Relaxed surfaces of YbTa2O6 (Pnma)

Miller indices refer to the conventional cell with roughly a = 11.1 Å, b = 7.5 Å, c = 5.4 Å. A slab's termination, or an adsorbate's site, needn't be the most stable one. Unless it was free, the lattice is the bulk crystal's, which may come from another functional.

A (100) slab (24 O, 8 Ta and 4 Yb atoms), relaxed in r2SCAN with the first 13 atoms held:
36
Lattice="5.2905 0 0 0 7.5186 0 0 0 25.5441" pbc="T T F"
O 3.282 4.227 11.346
O 3.282 7.051 11.346
Ta 5.066 0.04 12.125
Ta 5.066 3.719 12.125
O 0.284 5.639 12.076
O 4.402 1.88 12.357
Yb 2.412 5.639 13.187
O 1.231 0.326 13.42
O 1.231 3.433 13.42
O 4.06 4.085 13.961
O 4.06 7.193 13.961
Yb 2.879 1.88 14.194
O 0.888 5.639 15.024
O 1.345 0.244 8.031
O 1.345 3.515 8.031
Yb 0.284 5.639 8.021
O 4.067 4.085 8.499
O 4.067 7.193 8.499
Yb 5.211 1.88 8.813
Ta 2.532 3.786 9.483
O 1.828 5.639 9.548
Ta 2.532 7.492 9.483
O 3.036 1.88 9.692
O 0.712 0.514 10.612
O 0.712 3.246 10.612
Ta 0.257 3.788 15.15
Ta 0.257 7.49 15.15
O 5.045 1.88 15.292
O 2.051 0.415 16.071
O 2.051 3.345 16.071
O 4.709 4.028 16.969
O 4.709 7.25 16.969
Ta 3.005 0.011 17.598
Ta 3.005 3.749 17.598
O 2.632 5.639 18.074
O 3.029 1.88 18.26

A (201) slab (72 O, 24 Ta and 12 Yb atoms), relaxed in r2SCAN with the first 44 atoms held:
108
Lattice="7.5186 0 0 0 15.3595 0 0 0 26.4266" pbc="T T F"
O 5.639 3.999 10.941
O 1.88 7.924 11.021
O 4.227 6.419 11.137
O 7.051 6.419 11.137
O 0.468 12.585 11.455
O 3.292 12.585 11.455
O 5.639 11.08 11.57
O 1.88 15.005 11.651
Yb 1.88 2.027 11.812
Ta 0.04 14.379 11.972
Ta 3.719 14.379 11.972
Ta 3.8 10.791 12.212
Ta 7.478 10.791 12.212
O 5.639 13.994 12.306
O 0.468 3.96 12.45
O 3.292 3.96 12.45
O 4.085 8.85 12.374
O 7.193 8.85 12.374
O 4.085 1.044 12.507
O 7.193 1.044 12.507
O 1.88 10.477 12.614
Yb 5.639 7.154 13.035
Yb 1.88 8.206 13.391
O 5.639 4.882 13.813
O 0.326 14.316 13.92
O 3.433 14.316 13.92
O 4.227 11.399 13.977
O 7.051 11.399 13.977
O 1.88 1.366 14.12
O 0.326 6.51 14.052
O 3.433 6.51 14.052
Ta 0.04 4.568 14.214
Ta 3.719 4.568 14.214
Ta 3.8 0.981 14.454
Ta 7.478 0.981 14.454
Yb 5.639 13.333 14.615
O 5.639 0.355 14.776
O 1.88 4.279 14.856
O 4.227 2.774 14.972
O 7.051 2.774 14.972
O 0.468 8.941 15.29
O 3.292 8.941 15.29
O 5.639 7.436 15.405
O 1.88 11.36 15.486
O 0.308 0.871 7.626
O 3.452 0.871 7.626
O 1.88 3.249 7.582
O 5.639 14.554 7.64
O 5.639 2.511 8.179
Ta 0.091 2.633 8.242
Ta 3.668 2.633 8.242
Yb 1.88 5.823 8.237
O 1.88 14.124 8.444
Ta 3.865 14.405 8.407
Ta 7.413 14.405 8.407
O 0.472 7.556 8.634
O 3.287 7.556 8.634
O 4.003 12.535 8.562
O 7.275 12.535 8.562
O 3.915 4.622 8.694
O 7.363 4.622 8.694
Yb 5.639 11.015 9.32
Yb 1.88 11.936 9.575
O 5.639 8.603 9.921
O 0.316 2.461 10.084
O 3.443 2.461 10.084
O 4.245 15.029 10.125
O 7.033 15.029 10.125
O 0.328 10.196 10.176
O 3.432 10.196 10.176
Ta 0.057 8.234 10.251
Ta 3.702 8.234 10.251
O 1.88 4.957 10.371
Ta 3.818 4.684 10.643
Ta 7.46 4.684 10.643
Yb 5.639 1.615 10.83
Yb 1.88 13.744 15.597
Ta 0.059 10.675 15.784
Ta 3.7 10.675 15.784
O 5.639 10.402 16.056
Ta 3.816 7.126 16.176
Ta 7.462 7.126 16.176
O 0.485 0.331 16.301
O 3.274 0.331 16.301
O 4.087 5.163 16.251
O 7.191 5.163 16.251
O 4.076 12.899 16.342
O 7.202 12.899 16.342
O 1.88 6.756 16.505
Yb 5.639 3.423 16.851
Yb 1.88 4.344 17.106
O 0.156 10.738 17.732
O 3.604 10.738 17.732
O 4.231 7.803 17.792
O 7.047 7.803 17.792
O 0.244 2.824 17.865
O 3.515 2.824 17.865
Ta 0.105 0.955 18.019
Ta 3.654 0.955 18.019
O 5.639 1.236 17.983
Yb 5.639 9.537 18.189
Ta 3.851 12.726 18.185
Ta 7.427 12.726 18.185
O 1.88 12.848 18.247
O 1.88 0.805 18.786
O 5.639 12.111 18.845
O 4.067 14.489 18.8
O 7.211 14.489 18.8

A (101) slab (72 O, 24 Ta and 12 Yb atoms), relaxed in r2SCAN with the first 40 atoms held:
108
Lattice="7.5186 0 0 0 12.3266 0 0 0 29.5644" pbc="T T F"
Yb 5.639 10.836 11.966
Yb 5.639 4.473 12.388
Yb 1.88 5.583 12.398
O 0.468 1.255 12.824
O 3.292 1.255 12.824
Yb 1.88 11.546 12.82
O 1.88 9.233 13.408
O 0.326 4.177 13.555
O 3.433 4.177 13.555
O 5.639 2.556 13.833
O 4.085 10.828 13.786
O 7.193 10.828 13.786
Ta 0.04 8.738 13.908
Ta 3.719 8.738 13.908
O 0.468 6.872 13.974
O 3.292 6.872 13.974
Ta 0.04 2.382 14.312
Ta 3.719 2.382 14.312
O 5.639 8.476 14.345
O 5.639 5.478 14.552
O 1.88 2.307 15.012
O 1.88 11.636 15.219
Ta 3.8 5.403 15.252
Ta 7.478 5.403 15.252
O 4.227 0.913 15.59
O 7.051 0.913 15.59
O 1.88 5.23 15.731
Ta 3.8 11.374 15.657
Ta 7.478 11.374 15.657
O 0.326 9.284 15.778
O 3.433 9.284 15.778
O 4.085 3.608 16.01
O 7.193 3.608 16.01
O 5.639 10.879 16.157
O 4.227 6.53 16.74
O 7.051 6.53 16.74
Yb 5.639 8.566 16.744
Yb 5.639 2.202 17.166
Yb 1.88 3.313 17.177
Yb 1.88 9.276 17.598
Yb 1.88 7.855 8.048
O 0.454 3.52 8.065
O 3.305 3.52 8.065
Yb 1.88 1.775 8.249
O 1.88 11.462 8.363
O 0.333 6.468 8.779
O 3.427 6.468 8.779
O 3.917 0.769 9.029
O 7.361 0.769 9.029
O 0.398 9.228 9.074
O 3.361 9.228 9.074
O 5.639 4.765 9.247
O 5.639 10.905 9.189
Ta 0.083 11.109 9.219
Ta 3.677 11.109 9.219
Ta 0.044 4.646 9.406
Ta 3.715 4.646 9.406
O 5.639 7.886 9.823
O 1.88 4.601 10.26
O 1.88 1.565 10.534
Ta 3.863 7.652 10.472
Ta 7.415 7.652 10.472
O 1.88 7.632 10.768
Ta 3.816 1.412 10.898
Ta 7.462 1.412 10.898
O 4.209 3.213 10.866
O 7.069 3.213 10.866
O 0.335 11.455 11.02
O 3.424 11.455 11.02
O 5.639 0.768 11.305
O 4.071 5.97 11.307
O 7.207 5.97 11.307
O 4.211 8.835 11.974
O 7.067 8.835 11.974
O 0.452 11.277 17.59
O 3.307 11.277 17.59
O 0.311 1.816 18.258
O 3.448 1.816 18.258
O 1.88 7.017 18.259
O 4.095 8.657 18.544
O 7.183 8.657 18.544
O 0.449 4.573 18.698
O 3.31 4.573 18.698
Ta 0.057 6.374 18.667
Ta 3.702 6.374 18.667
O 5.639 0.154 18.796
O 5.639 6.221 19.03
Ta 0.104 0.133 19.092
Ta 3.655 0.133 19.092
O 5.639 3.184 19.304
O 1.88 12.226 19.741
Ta 3.803 3.14 20.159
Ta 7.475 3.14 20.159
O 1.88 3.02 20.318
Ta 3.842 9.003 20.345
Ta 7.436 9.003 20.345
O 1.88 9.208 20.376
O 0.158 7.017 20.535
O 3.602 7.017 20.535
O 4.157 10.884 20.49
O 7.121 10.884 20.49
O 4.092 1.317 20.785
O 7.186 1.317 20.785
O 5.639 8.65 21.201
Yb 5.639 6.011 21.316
O 4.214 4.265 21.5
O 7.064 4.265 21.5
Yb 5.639 12.257 21.517

A (010) slab (48 O, 16 Ta and 8 Yb atoms), relaxed in r2SCAN with the first 30 atoms held:
72
Lattice="5.2905 0 0 0 11.1336 0 0 0 30.2773" pbc="T T F"
O 3.282 2.344 12.791
O 4.654 7.911 12.791
O 3.876 5.297 12.933
O 4.06 10.864 12.933
Ta 2.421 4.001 13.219
Ta 0.224 9.568 13.219
Ta 5.066 1.566 13.299
Ta 2.869 7.133 13.299
O 1.231 0.27 13.585
O 1.414 5.837 13.585
O 0.637 3.222 13.727
O 2.009 8.789 13.727
O 4.402 1.333 15.139
O 2.929 3.952 15.139
Yb 5.057 5.063 15.139
O 3.533 6.9 15.139
O 5.007 9.519 15.139
Yb 2.879 10.63 15.139
O 0.637 3.222 16.551
O 2.009 8.789 16.551
O 1.231 0.27 16.692
O 1.414 5.837 16.692
Ta 5.066 1.566 16.978
Ta 2.869 7.133 16.978
Ta 2.421 4.001 17.059
Ta 0.224 9.568 17.059
O 3.876 5.297 17.344
O 4.06 10.864 17.344
O 3.282 2.344 17.486
O 4.654 7.911 17.486
O 3.054 3.915 7.704
O 3.61 6.906 7.673
Yb 4.899 5.128 7.819
O 1.664 8.631 8.831
O 0.576 3.159 8.87
O 1.047 0.26 8.991
O 1.357 5.791 9.173
Ta 2.834 7.17 9.298
Ta 2.391 4.013 9.41
Ta 5.068 1.583 9.606
Ta 0.282 9.654 9.669
O 4.048 10.938 9.782
O 3.27 2.303 9.923
O 3.834 5.328 9.857
O 4.449 8.151 9.943
Yb 2.493 0.541 11.364
O 0.375 1.647 11.355
O 1.738 4.188 11.395
Yb 0.256 6.038 11.394
O 2.328 7.189 11.402
O 0.988 9.85 11.364
Yb 2.389 0.472 18.883
O 0.317 1.622 18.875
O 1.657 4.284 18.913
Yb 0.152 6.107 18.913
O 2.27 7.214 18.922
O 0.907 9.755 18.882
O 3.487 2.584 20.334
O 4.665 7.87 20.354
O 4.101 10.895 20.42
O 3.888 5.371 20.495
Ta 2.363 4.087 20.608
Ta 2.867 7.15 20.672
Ta 0.254 9.579 20.868
Ta 5.101 1.603 20.979
O 1.288 0.224 21.104
O 1.598 5.827 21.286
O 0.981 3.064 21.447
O 2.069 8.725 21.408
Yb 3.037 10.695 22.458
O 4.325 1.34 22.604
O 4.882 9.481 22.573
